Relaxed structures from a DFT study of Mn on Ga's site at the Ga core of the 30° Shockley partial in GaAs (F-43m)

They can include metastable forms and reference structures, such as a clean host or a free molecule. Learned potentials proposed many of the starting structures, and made any amorphous part.

The defect in the dipole's cell (As288Ga287Mn, charge +1, net moment 5 μB), relaxed in r2SCAN:
576
Lattice="21.4436 -19.6645 0.9696 20.3312 19.6645 -0.8532 0 0 16.0337" pbc="T T T"
As 12.494 9.401 -0.361
Ga 28.726 10.22 -0.281
As 17.195 6.133 -0.183
Ga 26.455 6.945 -0.2
As 19.487 9.396 -0.167
As 26.427 9.392 -0.206
Ga 14.829 10.211 -0.238
Ga 21.802 10.211 -0.159
As 14.853 12.672 -0.22
Ga 24.112 13.479 -0.154
As 21.916 2.853 -0.062
Ga 17.261 3.683 -0.114
Ga 24.216 3.675 -0.089
As 24.153 6.125 -0.144
Ga 19.514 6.944 -0.149
As 21.803 12.664 -0.13
Ga 17.183 13.49 -0.14
As 17.242 15.945 -0.063
As 24.135 15.932 -0.084
Ga 19.575 16.781 -0.031
As 12.969 -0.457 0.142
As 19.735 -0.412 0.075
Ga 15.214 0.413 0.056
Ga 22.038 0.403 0.062
Ga 26.871 -2.868 0.247
Ga 12.989 -2.917 0.286
As 29.291 -6.95 0.403
As 31.631 -3.611 0.392
Ga 10.73 -6.301 0.468
Ga 31.619 -6.097 0.494
As 10.758 -3.894 0.473
As 8.395 -7.011 0.596
Ga 6.098 -2.901 0.715
Ga 33.99 -2.881 0.819
As 6.14 -0.427 0.853
Ga 3.901 0.441 0.957
As 41.216 -0.421 1.097
Ga 38.918 0.405 1.108
As 34.229 -0.436 1.181
As 4.22 2.882 1.196
Ga 6.581 3.683 1.263
As 6.637 6.14 1.367
Ga 34.562 3.829 1.455
As 34.532 6.25 1.535
Ga 8.982 6.921 1.557
Ga 11.327 10.24 1.618
Ga 32.208 0.651 1.653
As 11.429 2.809 1.682
As 32.246 3.041 1.673
As 13.69 6.128 1.722
Ga 29.918 6.985 1.682
As 29.899 9.426 1.702
As 9.584 -0.621 1.762
Ga 13.745 3.673 1.799
Ga 27.664 3.698 1.842
As 27.625 6.145 1.8
Ga 16.017 6.944 1.806
As 16.001 9.4 1.78
As 22.96 9.391 1.842
Ga 18.325 10.213 1.835
Ga 25.268 10.205 1.805
As 25.262 12.654 1.831
As 18.435 2.857 1.914
As 25.382 2.856 1.923
Ga 20.745 3.674 1.927
As 20.679 6.125 1.864
Ga 22.989 6.941 1.857
As 18.339 12.668 1.864
Ga 20.658 13.488 1.885
Ga 23.024 16.774 1.949
Ga 25.542 0.407 2.037
As 20.708 15.943 1.963
As 16.281 -0.414 2.116
As 23.24 -0.417 2.067
As 30.108 -0.406 2.054
Ga 11.767 0.398 2.075
Ga 18.578 0.41 2.075
As 18.735 -16.789 2.187
Ga 21.046 -15.957 2.166
As 21.112 -13.499 2.244
As 21.051 -3.679 2.196
Ga 16.412 -2.866 2.218
Ga 23.364 -2.869 2.201
Ga 23.431 -12.684 2.258
Ga 16.519 -12.644 2.301
As 16.51 -10.199 2.332
As 23.454 -10.225 2.288
Ga 18.821 -9.392 2.288
Ga 25.779 -9.416 2.334
As 25.774 -6.955 2.311
As 18.795 -6.942 2.274
Ga 21.108 -6.132 2.26
As 14.119 -3.701 2.306
As 28.066 -3.678 2.296
Ga 30.4 -2.863 2.344
Ga 14.158 -6.154 2.35
Ga 28.101 -6.144 2.382
Ga 9.556 -3.01 2.403
As 30.448 -10.267 2.486
Ga 11.878 -9.432 2.465
As 11.862 -6.992 2.494
As 32.791 -6.947 2.537
Ga 7.233 -6.201 2.612
Ga 35.136 -6.169 2.746
As 7.251 -3.758 2.663
Ga 7.495 0.412 2.741
As 35.183 -3.707 2.82
Ga 37.532 -2.883 2.913
As 2.834 -0.426 2.968
Ga 0.551 0.421 3.021
As 37.708 -0.415 3.106
Ga 35.432 0.466 3.173
As 7.797 2.824 3.255
As 35.616 2.916 3.441
Ga 10.17 3.582 3.608
As 10.164 6.067 3.595
Ga 33.388 7.011 3.564
As 12.495 9.399 3.65
Ga 31.048 3.796 3.69
As 31.073 6.223 3.688
Ga 12.493 6.924 3.7
Ga 28.736 10.227 3.718
As 14.93 2.853 3.847
As 17.191 6.124 3.826
Ga 26.458 6.955 3.808
As 19.49 9.394 3.841
As 26.432 9.403 3.799
Ga 14.827 10.213 3.772
Ga 21.806 10.212 3.849
As 14.847 12.676 3.796
As 21.918 2.855 3.941
As 28.805 2.897 3.869
Ga 17.255 3.671 3.898
Ga 24.215 3.678 3.919
As 24.157 6.128 3.86
Ga 19.511 6.94 3.861
As 21.816 12.667 3.877
Ga 17.178 13.49 3.866
Ga 24.13 13.488 3.852
As 17.228 15.95 3.947
As 24.181 15.946 3.921
Ga 28.942 0.46 4.038
Ga 19.56 16.776 3.977
As 19.771 -0.416 4.069
As 26.677 -0.424 4.085
Ga 15.06 0.41 4.09
Ga 22.063 0.405 4.052
As 22.188 -16.782 4.163
Ga 17.608 -15.953 4.211
Ga 24.516 -15.955 4.178
As 17.58 -3.687 4.219
As 24.541 -3.688 4.229
Ga 19.882 -2.867 4.189
As 12.735 -0.435 4.197
As 17.644 -13.494 4.29
As 24.585 -13.5 4.265
Ga 19.958 -12.677 4.256
Ga 26.917 -12.692 4.331
As 19.97 -10.22 4.289
Ga 15.353 -9.404 4.349
Ga 22.288 -9.408 4.289
As 15.329 -6.958 4.34
As 22.271 -6.952 4.273
Ga 17.634 -6.137 4.28
Ga 24.592 -6.145 4.3
Ga 12.942 -2.882 4.298
Ga 26.862 -2.878 4.268
As 13.047 -10.225 4.441
As 26.949 -10.23 4.353
As 29.292 -6.948 4.416
As 31.642 -3.617 4.424
Ga 29.283 -9.423 4.463
Ga 10.671 -6.136 4.485
Ga 31.625 -6.107 4.51
As 10.638 -3.659 4.496
As 8.385 -6.992 4.601
Ga 6.17 -2.904 4.715
Ga 34.008 -2.884 4.822
As 6.417 -0.441 4.811
Ga 4.091 0.414 4.93
As 41.128 -0.422 5.1
As 34.278 -0.417 5.182
Ga 38.835 0.421 5.155
As 4.251 2.87 5.195
Ga 6.598 3.673 5.256
As 6.647 6.134 5.364
Ga 34.548 3.78 5.494
As 34.535 6.213 5.549
Ga 8.987 6.921 5.559
Ga 11.329 10.24 5.628
Ga 32.21 0.662 5.684
As 11.388 2.784 5.713
As 32.224 3.046 5.699
As 13.679 6.109 5.735
Ga 29.902 7.004 5.708
As 29.893 9.44 5.709
Ga 13.725 3.647 5.817
As 27.613 6.153 5.812
Ga 16.011 6.931 5.813
As 15.999 9.389 5.784
As 22.96 9.388 5.85
Ga 18.324 10.209 5.839
Ga 25.267 10.2 5.815
As 25.258 12.648 5.845
As 18.441 2.857 5.92
As 25.365 2.857 5.934
Ga 20.75 3.673 5.934
Ga 27.643 3.708 5.876
As 20.682 6.123 5.871
Ga 22.991 6.938 5.865
As 18.341 12.666 5.865
Ga 20.662 13.487 5.886
Ga 23.031 16.781 5.94
Ga 18.598 0.409 6.047
As 20.714 15.944 5.958
As 16.307 -0.42 6.064
As 23.2 -0.424 6.081
As 30.121 -0.417 6.08
Ga 25.486 0.406 6.062
As 18.717 -16.785 6.208
Ga 21.038 -15.955 6.176
As 21.042 -3.686 6.209
Ga 16.413 -2.87 6.212
Ga 23.352 -2.875 6.212
As 21.102 -13.499 6.255
Ga 16.516 -12.659 6.315
Ga 23.423 -12.68 6.267
As 16.506 -10.211 6.345
As 23.449 -10.224 6.297
Ga 18.816 -9.401 6.3
Ga 25.776 -9.417 6.345
As 25.77 -6.957 6.321
As 18.789 -6.949 6.287
Ga 14.162 -6.156 6.345
Ga 21.101 -6.139 6.271
As 14.12 -3.705 6.284
As 28.062 -3.681 6.312
Ga 11.631 0.384 6.271
Ga 11.876 -9.432 6.444
As 11.864 -6.994 6.437
Ga 28.098 -6.147 6.396
Ga 30.4 -2.877 6.377
As 30.45 -10.268 6.493
As 32.789 -6.948 6.553
Ga 7.228 -6.214 6.63
Ga 9.524 -3.006 6.621
As 7.227 -3.774 6.709
Ga 35.127 -6.153 6.76
As 35.166 -3.685 6.848
Ga 37.522 -2.882 6.931
As 2.859 -0.417 6.898
Ga 7.355 0.432 6.937
Ga 0.565 0.421 6.968
As 37.675 -0.417 7.154
As 9.521 -0.614 7.25
Ga 35.388 0.46 7.287
As 7.76 2.85 7.283
As 35.606 2.91 7.486
Ga 10.149 3.599 7.63
As 10.156 6.077 7.606
Ga 33.377 7.01 7.578
Ga 31.044 3.792 7.744
As 31.062 6.223 7.695
Ga 12.49 6.926 7.709
As 12.495 9.398 7.658
Ga 28.724 10.221 7.73
As 17.197 6.131 7.834
Ga 26.451 6.947 7.828
As 19.489 9.395 7.848
As 26.425 9.394 7.812
Ga 14.83 10.208 7.774
As 14.856 12.668 7.791
As 14.951 2.852 7.854
As 28.796 2.892 7.874
Ga 17.263 3.681 7.903
Ga 24.212 3.674 7.939
As 24.151 6.124 7.873
Ga 19.516 6.942 7.868
Ga 21.804 10.209 7.857
As 21.805 12.662 7.885
Ga 17.186 13.487 7.87
Ga 24.114 13.478 7.861
As 17.245 15.944 7.947
As 24.137 15.931 7.93
Ga 28.911 0.449 8.04
As 21.913 2.851 7.955
Ga 19.578 16.778 7.978
As 19.731 -0.415 8.087
As 26.647 -0.425 8.073
Ga 15.219 0.414 8.074
Ga 22.032 0.401 8.073
As 22.192 -16.785 8.161
Ga 17.593 -15.953 8.237
Ga 24.522 -15.959 8.173
As 17.563 -3.683 8.23
As 24.531 -3.693 8.236
Ga 19.868 -2.866 8.199
As 12.973 -0.455 8.16
As 17.641 -13.497 8.307
As 24.586 -13.504 8.264
Ga 19.954 -12.681 8.27
Ga 26.921 -12.703 8.332
As 19.969 -10.225 8.299
Ga 22.285 -9.412 8.299
As 22.268 -6.957 8.281
Ga 17.622 -6.136 8.29
Ga 24.587 -6.149 8.309
Ga 12.988 -2.914 8.304
Ga 26.846 -2.875 8.278
As 13.03 -10.208 8.447
As 26.949 -10.239 8.359
Ga 15.342 -9.404 8.359
As 15.314 -6.954 8.351
As 29.29 -6.953 8.427
As 31.644 -3.615 8.445
Ga 29.281 -9.427 8.472
Ga 10.728 -6.298 8.485
Ga 31.62 -6.1 8.524
As 10.757 -3.891 8.491
As 8.393 -7.009 8.609
Ga 6.1 -2.902 8.729
Ga 34.004 -2.813 8.855
As 6.141 -0.429 8.863
Ga 3.903 0.442 8.964
As 41.205 -0.421 9.088
Ga 38.911 0.413 9.15
As 34.13 -0.361 9.229
As 4.22 2.882 9.211
Ga 6.582 3.682 9.278
As 6.637 6.138 9.384
Ga 34.498 3.76 9.539
As 34.531 6.2 9.555
Ga 8.982 6.92 9.574
Ga 11.328 10.238 9.636
As 11.428 2.806 9.699
As 32.193 3.013 9.705
As 13.69 6.126 9.739
Ga 29.9 7.014 9.715
As 29.891 9.448 9.719
As 9.58 -0.619 9.776
Ga 13.744 3.671 9.816
As 27.618 6.144 9.823
Ga 16.018 6.944 9.821
As 16.001 9.4 9.795
Ga 18.325 10.212 9.848
Ga 25.268 10.207 9.825
As 25.261 12.656 9.849
As 18.436 2.857 9.933
As 25.378 2.857 9.948
Ga 20.745 3.673 9.947
Ga 27.668 3.692 9.905
As 20.68 6.125 9.883
Ga 22.99 6.94 9.877
As 22.96 9.392 9.86
As 18.339 12.667 9.876
Ga 20.658 13.488 9.899
As 30.036 -0.42 10.025
As 20.708 15.943 9.975
Ga 23.024 16.774 9.961
As 16.284 -0.413 10.134
As 23.208 -0.423 10.087
Ga 11.765 0.394 10.093
Ga 18.583 0.41 10.093
Ga 25.498 0.405 10.071
As 18.729 -16.79 10.216
Ga 21.043 -15.959 10.182
As 21.041 -3.686 10.213
Ga 16.412 -2.865 10.235
Ga 23.351 -2.874 10.221
As 21.106 -13.504 10.263
Ga 16.506 -12.663 10.329
Ga 23.426 -12.689 10.275
As 16.505 -10.214 10.349
As 23.448 -10.232 10.306
Ga 18.814 -9.403 10.306
As 18.79 -6.951 10.291
As 25.762 -6.965 10.328
Ga 21.101 -6.139 10.277
As 14.119 -3.699 10.323
As 28.041 -3.693 10.316
Ga 25.772 -9.423 10.351
Ga 14.158 -6.151 10.367
Ga 28.086 -6.152 10.402
Ga 9.554 -3.006 10.421
Ga 30.357 -2.845 10.359
Ga 32.16 0.669 10.38
As 30.448 -10.269 10.503
Ga 11.876 -9.426 10.483
As 11.862 -6.987 10.51
As 32.793 -6.952 10.558
Ga 7.233 -6.2 10.628
As 7.249 -3.756 10.681
Ga 35.138 -6.167 10.752
As 35.196 -3.715 10.82
Ga 7.488 0.413 10.756
Ga 37.548 -2.887 10.933
As 2.838 -0.426 10.97
Ga 0.558 0.422 11.02
As 37.783 -0.434 11.136
Ga 35.489 0.347 11.211
As 7.795 2.824 11.273
As 35.616 2.845 11.483
Ga 10.17 3.581 11.625
As 10.164 6.066 11.612
Ga 33.382 7.013 11.575
Ga 31.098 3.848 11.734
As 31.058 6.263 11.707
Ga 12.493 6.924 11.718
As 12.495 9.397 11.667
Ga 28.734 10.234 11.742
As 17.191 6.126 11.844
Ga 26.46 6.956 11.831
As 26.431 9.405 11.819
Ga 14.826 10.216 11.787
As 14.846 12.676 11.807
As 14.929 2.853 11.865
As 28.853 2.865 11.882
Ga 17.254 3.672 11.915
Ga 24.217 3.676 11.944
As 24.158 6.128 11.881
Ga 19.511 6.942 11.878
As 19.488 9.396 11.858
Ga 21.805 10.214 11.867
As 21.813 12.67 11.894
Ga 17.179 13.484 11.882
Ga 24.127 13.49 11.87
As 24.177 15.948 11.938
Ga 28.922 0.388 12.049
As 21.919 2.855 11.964
As 17.236 15.936 11.964
Ga 19.562 16.776 11.992
As 19.77 -0.416 12.094
As 26.639 -0.424 12.102
Ga 15.06 0.41 12.107
Ga 22.062 0.406 12.083
As 22.185 -16.783 12.178
Ga 17.58 -15.97 12.245
Ga 24.513 -15.956 12.192
As 17.58 -3.686 12.236
As 24.529 -3.695 12.246
Ga 19.881 -2.867 12.209
As 12.735 -0.434 12.215
As 17.642 -13.507 12.312
As 24.584 -13.501 12.281
Ga 19.952 -12.683 12.277
Ga 26.915 -12.693 12.347
As 19.967 -10.226 12.307
Ga 22.283 -9.412 12.306
As 22.266 -6.957 12.29
Ga 17.635 -6.136 12.296
Ga 24.585 -6.15 12.317
Ga 12.941 -2.882 12.316
Ga 26.843 -2.872 12.285
As 26.948 -10.232 12.369
Ga 15.354 -9.401 12.364
As 15.33 -6.955 12.355
As 29.291 -6.952 12.429
As 31.642 -3.614 12.417
As 13.051 -10.222 12.45
Ga 29.28 -9.424 12.479
Ga 10.67 -6.132 12.501
Ga 31.617 -6.093 12.52
As 10.636 -3.655 12.514
As 8.383 -6.986 12.621
Ga 6.166 -2.903 12.734
Ga 34.022 -2.874 12.805
As 6.412 -0.44 12.828
Ga 4.083 0.414 12.944
Ga 32.304 0.623 12.87
As 41.179 -0.426 13.108
As 34.404 -0.511 13.211
Ga 38.899 0.405 13.195
As 4.247 2.871 13.211
Ga 6.595 3.673 13.273
As 6.646 6.134 13.38
Ga 34.549 3.781 13.523
As 34.541 6.219 13.547
Ga 8.986 6.922 13.575
Ga 11.327 10.246 13.642
As 11.386 2.783 13.731
As 32.27 2.958 13.661
Ga 29.905 7.013 13.729
As 29.893 9.447 13.734
Ga 13.723 3.648 13.834
As 13.678 6.11 13.752
As 27.621 6.144 13.827
Ga 16.009 6.935 13.83
As 15.997 9.393 13.802
Ga 25.266 10.203 13.833
As 18.44 2.858 13.939
Ga 27.673 3.691 13.859
As 20.681 6.125 13.89
Ga 22.991 6.94 13.882
As 22.959 9.39 13.868
Ga 18.322 10.211 13.859
As 18.338 12.667 13.886
As 25.255 12.65 13.863
Ga 20.658 13.49 13.906
As 30.278 -0.352 14.005
As 25.383 2.857 13.953
Ga 20.748 3.675 13.953
As 20.71 15.945 13.979
Ga 23.027 16.781 13.96
As 16.305 -0.419 14.082
As 23.211 -0.42 14.113
Ga 18.596 0.41 14.069
Ga 25.502 0.406 14.09
As 18.721 -16.787 14.232
Ga 21.03 -15.954 14.193
As 21.045 -3.682 14.228
Ga 16.414 -2.87 14.229
Ga 23.356 -2.871 14.232
As 21.107 -13.497 14.272
Ga 23.425 -12.677 14.283
Ga 16.514 -12.649 14.328
As 23.453 -10.221 14.314
Ga 18.819 -9.395 14.316
As 25.776 -6.952 14.335
As 18.792 -6.944 14.304
Ga 21.104 -6.135 14.289
As 14.121 -3.705 14.301
As 28.076 -3.668 14.313
Ga 30.398 -2.796 14.337
Ga 11.624 0.382 14.289
As 16.51 -10.202 14.359
Ga 25.778 -9.412 14.361
As 11.865 -6.992 14.45
Ga 14.164 -6.155 14.36
Ga 28.103 -6.133 14.404
As 30.45 -10.267 14.508
Ga 11.878 -9.429 14.454
As 32.792 -6.943 14.561
Ga 9.521 -3.008 14.64
Ga 7.226 -6.213 14.652
As 7.223 -3.774 14.729
Ga 35.133 -6.146 14.776
As 35.184 -3.693 14.844
Ga 37.549 -2.859 14.944
As 2.865 -0.417 14.923
Ga 0.571 0.418 14.996
Ga 7.348 0.436 14.958
As 37.749 -0.423 15.157
Mn 35.443 0.489 15.232
As 9.513 -0.615 15.271
As 7.758 2.853 15.3
As 35.647 2.952 15.502
Ga 10.149 3.6 15.647
As 10.155 6.078 15.622
Ga 33.385 7.022 15.568
Ga 31.096 3.75 15.663
As 31.085 6.195 15.697
Ga 12.489 6.928 15.726
As 14.949 2.851 15.871
As 28.832 2.892 15.875
Ga 29.021 0.451 15.964
As 26.73 -0.414 16.085
As 22.191 -16.785 16.177
Ga 24.52 -15.959 16.192
As 17.566 -3.68 16.247
Ga 19.871 -2.863 16.217
Ga 17.595 -15.909 16.253
As 17.664 -13.462 16.317
As 24.588 -13.503 16.281
Ga 19.97 -12.658 16.285
Ga 26.921 -12.701 16.349
As 19.982 -10.206 16.315
Ga 22.296 -9.398 16.316
As 22.28 -6.945 16.298
Ga 17.624 -6.132 16.306
Ga 24.599 -6.137 16.323
As 24.55 -3.681 16.253
As 26.95 -10.236 16.375
Ga 15.345 -9.399 16.372
As 15.316 -6.949 16.367
As 13.031 -10.2 16.459
Ga 29.282 -9.425 16.485
